Relaxed point defects in Sr2TiO4 (I4/mmm)

Each is one defect in a periodic cell, named by the atoms that it adds and removes. Nearby atoms may have rearranged, and its site needn't be the most stable one. Unless it was free, the lattice is the bulk crystal's, which may come from another functional.

One interstitial Ag atom (AgO36Sr18Ti9, net moment 0.5 μB), relaxed in r2SCAN with the lattice free:
64
Lattice="-5.8843 -5.8849 6.302 -5.8843 5.8845 6.3015 -5.8843 5.8849 -6.302" pbc="T T T"
Ti -5.9 5.883 -6.282
Ag -7.844 5.883 -3.164
O -7.844 3.822 -2.03
Sr -9.796 1.951 -1.802
Sr -5.892 1.951 -1.802
Sr -1.96 1.953 -1.825
Sr -10.108 5.884 -1.725
O -7.844 5.883 -0.089
O -9.815 -0.001 0
Ti -7.844 -0.003 0.004
O -5.873 -0.001 0
Ti -3.904 -0.002 0.02
O -11.777 1.969 0.014
O -7.844 1.967 0.012
O -3.911 1.969 0.014
Ti -11.761 3.916 0.001
O -9.816 3.932 -0.003
Ti -7.844 3.942 -0.008
O -5.873 3.932 -0.003
Ti -3.928 3.916 0.001
O -11.794 5.882 0.031
O -9.815 7.836 -0.003
Ti -7.844 7.828 -0.008
Ti -11.76 7.851 0.002
O -11.779 9.8 0.014
O -1.96 0.001 0.092
Sr -9.796 1.952 1.812
Sr -5.892 1.952 1.812
Sr -9.802 5.882 1.837
Sr -5.887 5.882 1.837
O -11.667 -0.002 2.044
O -7.844 -0.001 1.996
O -4.021 -0.002 2.044
O -11.784 3.943 1.997
O -7.844 3.967 1.97
O -11.785 7.824 1.997
O -7.844 7.799 1.971
O -9.79 -1.947 4.315
O -5.898 -1.947 4.315
O -9.789 1.945 4.316
O -5.899 1.945 4.316
O -13.728 2.059 4.272
O -13.728 5.883 4.319
O -9.764 5.882 4.341
O -5.924 5.882 4.341
Sr -7.844 0 4.487
Sr -15.683 3.932 4.499
Sr -11.774 3.932 4.499
Sr -7.844 3.928 4.479
Sr -11.464 -0.001 4.577
O -7.844 -1.934 6.273
O -9.779 -0.003 6.333
O -7.844 1.93 6.273
O -11.757 1.951 6.299
Ti -9.813 1.966 6.304
O -13.728 3.915 6.314
O -9.794 3.915 6.316
Sr -7.844 -3.601 8.044
Sr -7.844 3.597 8.044
Sr -7.844 -0.002 8.121
Sr -15.682 3.93 8.114
Sr -11.775 3.93 8.114
O -9.788 -1.942 8.299
O -9.787 1.939 8.299

One interstitial Cl atom (ClO36Sr18Ti9, charge +1), relaxed in r2SCAN:
64
Lattice="-5.8332 -5.8332 -6.292 -5.8332 5.8332 -6.292 5.8332 -5.8332 -6.292" pbc="T T T"
O -5.812 -5.781 -16.908
O -3.815 -3.878 -14.748
O -3.852 -7.784 -14.604
O -7.738 -3.873 -14.604
Sr -1.89 -9.711 -14.487
Sr -1.867 -5.84 -14.451
Sr -5.857 -1.877 -14.458
Sr -9.685 -1.935 -14.44
Sr -1.866 -1.915 -14.447
Ti -3.877 -3.881 -12.955
O -3.871 -5.794 -12.703
O -3.873 -1.945 -12.717
Ti -3.841 -7.776 -12.637
O -1.91 -7.772 -12.609
Ti -7.741 -3.879 -12.611
O -5.762 -3.866 -12.621
O -7.737 -1.926 -12.622
O -1.992 -3.865 -12.473
Sr -1.884 -9.709 -10.802
Sr -1.775 -5.992 -10.78
Sr -9.682 -1.938 -10.783
Sr -5.878 -1.795 -10.788
Sr -1.77 -1.756 -10.773
O 0.022 -7.796 -10.619
O -3.859 -7.728 -10.635
O 0.056 -3.868 -10.605
O -7.735 -0.012 -10.621
O -3.864 -0.02 -10.637
Cl -3.656 -3.875 -10.528
O -5.12 -3.882 -9.787
O -1.914 -5.807 -8.296
O 1.984 -5.785 -8.313
O -1.908 -1.937 -8.294
O -5.847 -1.733 -8.27
O -5.912 1.964 -8.273
Sr -0.016 -0.043 -8.163
Sr 0.048 -3.88 -8.149
Sr -3.847 0.016 -8.148
Sr -3.74 -3.873 -7.854
Ti -5.794 -5.834 -6.374
O -5.793 -3.869 -6.409
Ti -5.795 -1.917 -6.372
O -3.876 1.959 -6.375
O -3.853 -5.817 -6.301
Ti -1.889 -5.833 -6.299
O 0.035 -5.803 -6.33
Ti 1.992 -5.826 -6.346
O 3.923 -5.8 -6.313
O 1.983 -3.871 -6.313
O -3.851 -1.923 -6.302
Ti -1.888 -1.926 -6.297
O 0.036 -1.942 -6.329
O -5.799 0.031 -6.261
O -1.897 0.016 -6.327
Ti -5.793 1.957 -6.28
O -5.797 3.898 -6.26
O -1.877 -3.872 -6.249
Sr -3.896 -3.878 -4.533
Sr 0.051 -3.88 -4.484
Sr -0.038 -0.133 -4.497
Sr -3.851 0.018 -4.49
O -2.021 1.964 -4.376
O -1.905 -1.903 -4.328
O -0.024 -0.174 -1.977

One interstitial Cl atom (ClO36Sr18Ti9, atomic moments summing to 0.8 μB), loosely relaxed in r2SCAN:
64
Lattice="-5.8332 -5.8332 -6.292 -5.8332 5.8332 -6.292 5.8332 -5.8332 -6.292" pbc="T T T"
O -3.886 -3.956 -14.531
Sr -2.061 -5.88 -14.386
Sr -1.944 -1.989 -14.375
Sr -5.835 -1.955 -14.334
O -0.003 -5.908 -12.558
O -5.836 -3.961 -12.577
Ti -3.882 -3.962 -12.561
O -1.947 -3.958 -12.559
O -7.785 -2.001 -12.568
O -3.887 -2.001 -12.567
Ti -0.003 -0.049 -12.552
O -1.92 -7.822 -12.494
O -3.912 -5.895 -12.527
O -0.003 -1.973 -12.468
Ti -7.816 -0.058 -12.495
Ti -3.857 -0.058 -12.494
O -5.836 -0.037 -12.455
O -0.001 -9.754 -12.39
Ti -0.002 -7.829 -12.238
Sr -5.836 -2.017 -10.974
Sr -1.97 -5.821 -10.705
Sr -1.911 -2.023 -10.703
O -3.863 -3.964 -10.578
O 0.001 -3.949 -10.552
O -8.094 -0.046 -10.631
O -3.577 -0.046 -10.63
O -0.003 -0.059 -10.536
O -0.001 -7.759 -10.427
O -5.835 -0.196 -9.293
Cl -5.838 -2.329 -8.394
O -1.901 -5.869 -8.253
O 1.895 -5.866 -8.253
O -1.952 -2.022 -8.212
O 1.948 -2.025 -8.212
O -1.952 1.876 -8.24
O -5.837 2.154 -8.191
Sr -3.725 -4.072 -8.093
Sr 3.722 -4.074 -8.093
Sr -0.006 -3.964 -8.065
Sr 0 -0.082 -8.079
Sr -3.779 -0.047 -8.094
Sr -3.896 3.842 -8.082
O -3.914 -5.891 -6.368
O 3.909 -5.891 -6.366
Ti -5.835 1.898 -6.293
O -3.891 1.875 -6.266
Ti -1.956 1.871 -6.269
O -1.943 -3.945 -6.221
O 1.938 -3.945 -6.223
O -3.918 -1.989 -6.206
Ti -1.943 -2.01 -6.206
O -0.003 -2.003 -6.231
Ti 1.938 -2.01 -6.205
O -1.926 -0.062 -6.237
Sr -3.89 -3.99 -4.396
Sr -0.001 -3.954 -4.362
Sr 3.885 -3.99 -4.397
Sr -3.867 0.008 -4.414
Sr -0.003 -0.03 -4.4
Sr -3.926 3.814 -4.411
O -1.956 -1.997 -4.252
O 1.952 -1.995 -4.251
O -1.977 1.869 -4.286
O -0.002 -0.026 -1.955

One interstitial Cl atom (ClO96Sr48Ti24, charge -1), relaxed in r2SCAN:
169
Lattice="-11.6665 7.7777 0 -11.6665 -7.7777 0 0 7.7777 12.584" pbc="T T T"
O -17.484 -3.886 0.006
O -9.738 -3.887 0.006
O -3.875 -1.923 0.032
O -15.542 1.927 0.032
O -11.68 1.927 0.032
O -11.68 5.855 0.031
Ti -15.565 3.891 0.107
Ti -11.657 3.891 0.106
O -13.611 3.891 0.165
Sr -17.492 -1.953 1.82
Sr -13.611 -1.993 1.83
Sr -9.73 -1.953 1.82
Sr -5.892 -1.907 1.818
Sr -13.611 1.61 1.841
Sr -17.559 1.91 1.818
Sr -9.663 1.911 1.818
Sr -21.397 1.956 1.82
Sr -5.825 1.956 1.82
Sr -1.945 1.995 1.83
Sr -9.663 5.87 1.817
Sr -13.61 6.168 1.841
O -16.051 3.891 1.913
O -11.172 3.892 1.912
O -15.533 -3.887 1.995
O -11.688 -3.888 1.995
O -7.789 -3.887 1.966
O -15.559 -0.068 1.985
O -11.663 -0.067 1.985
O -19.444 0.001 1.982
O -7.778 0.001 1.982
O -3.891 0.071 1.985
O -7.767 3.891 1.965
O -11.663 7.848 1.985
Cl -13.611 3.888 3.142
O -13.611 -1.954 4.334
O -9.717 -1.967 4.312
O -17.561 1.938 4.312
O -9.661 1.938 4.311
O -21.382 1.965 4.311
O -5.839 1.966 4.311
O -1.944 1.95 4.333
O -17.561 5.836 4.312
O -9.661 5.837 4.311
O -5.84 5.811 4.312
O -13.611 1.454 4.384
O -13.611 6.32 4.384
Sr -11.688 -3.891 4.485
Sr -15.576 -0.074 4.481
Sr -11.646 -0.075 4.48
Sr -7.779 -0.001 4.472
Sr -19.494 3.887 4.465
Sr -15.883 3.886 4.456
Sr -11.339 3.887 4.456
Sr -7.727 3.888 4.465
Sr -3.868 3.887 4.485
Sr -15.575 7.848 4.48
Sr -11.645 7.848 4.48
Sr -7.777 7.776 4.473
O -13.611 3.886 6.132
Ti -13.611 1.927 6.192
Ti -13.611 5.841 6.192
O -11.661 -1.96 6.318
Ti -9.723 -1.955 6.319
Ti -13.611 -1.947 6.347
O -9.726 -0.009 6.303
O -19.453 1.925 6.321
Ti -17.512 1.922 6.325
Ti -9.71 1.922 6.324
O -7.769 1.925 6.32
Ti -5.832 1.95 6.318
O -15.571 1.955 6.268
O -11.651 1.956 6.268
O -3.895 1.954 6.317
O -21.378 3.887 6.311
O -17.552 3.886 6.339
O -9.669 3.887 6.338
O -5.843 3.887 6.311
O -1.945 3.886 6.308
O -19.453 5.848 6.32
Ti -17.512 5.85 6.324
O -15.571 5.817 6.268
O -11.65 5.816 6.267
Ti -9.71 5.85 6.324
O -7.768 5.848 6.32
Ti -5.832 5.822 6.319
O -3.895 5.819 6.317
O -17.496 7.782 6.302
O -9.726 7.782 6.303
O -5.83 7.769 6.304
Ti -13.611 9.716 6.347
O -11.66 9.732 6.317
Ti -9.723 9.727 6.319
O -13.61 -0.049 6.466
O -13.61 7.821 6.466
Sr -15.536 0.018 8.127
Sr -11.685 0.018 8.128
Sr -7.778 -0.001 8.131
Sr -19.441 3.888 8.127
Sr -15.495 3.887 8.091
Sr -11.726 3.887 8.091
Sr -7.78 3.887 8.127
Sr -15.536 7.756 8.127
Sr -11.685 7.756 8.127
Sr -7.778 7.776 8.131
Sr -3.864 3.887 8.159
Sr -11.692 11.664 8.159
O -17.496 1.913 8.286
O -9.725 1.912 8.286
O -5.837 1.949 8.296
O -13.611 1.997 8.274
O -21.385 5.826 8.297
O -13.61 5.777 8.273
O -5.837 5.825 8.297
O -1.945 5.75 8.332
O -17.496 5.863 8.286
O -9.725 5.863 8.285
O -9.719 9.726 8.297
O -13.611 9.801 8.332
O -11.653 0.002 10.589
O -19.334 3.89 10.561
O -15.548 3.891 10.578
O -11.673 3.89 10.578
O -7.888 3.891 10.561
O -19.444 7.781 10.586
O -15.569 7.779 10.589
O -11.652 7.779 10.589
O -7.777 7.78 10.587
O -3.902 7.78 10.589
O -15.515 11.668 10.623
O -11.708 11.668 10.623
Sr -13.611 1.966 10.735
Sr -9.715 1.971 10.746
Sr -17.507 5.81 10.746
Sr -13.61 5.815 10.735
Sr -9.715 5.81 10.746
Sr -5.841 9.748 10.747
Sr -21.416 5.823 10.756
Sr -5.806 5.823 10.756
Sr -1.945 5.771 10.794
Sr -17.472 9.736 10.756
Sr -9.749 9.735 10.756
Sr -13.611 9.786 10.794
O -5.884 3.891 12.415
O -9.671 11.669 12.414
Ti -11.654 0.023 12.547
O -13.611 7.722 12.543
Ti -15.569 7.76 12.547
Ti -11.653 7.759 12.548
Ti -3.901 7.8 12.547
O -1.944 7.837 12.544
O -11.655 1.957 12.559
Ti -15.563 3.891 12.568
O -13.611 3.891 12.573
Ti -11.659 3.891 12.568
Ti -7.766 3.892 12.559
O -19.436 5.84 12.565
O -15.567 5.825 12.558
O -11.655 5.824 12.559
O -7.786 5.84 12.567
O -21.387 7.785 12.568
Ti -19.444 7.781 12.554
O -17.501 7.775 12.568
O -9.72 7.775 12.568
Ti -7.778 7.781 12.555
O -5.835 7.784 12.568
O -19.452 9.72 12.567
O -7.77 9.72 12.567
O -3.9 9.735 12.559
Ti -7.789 11.67 12.559
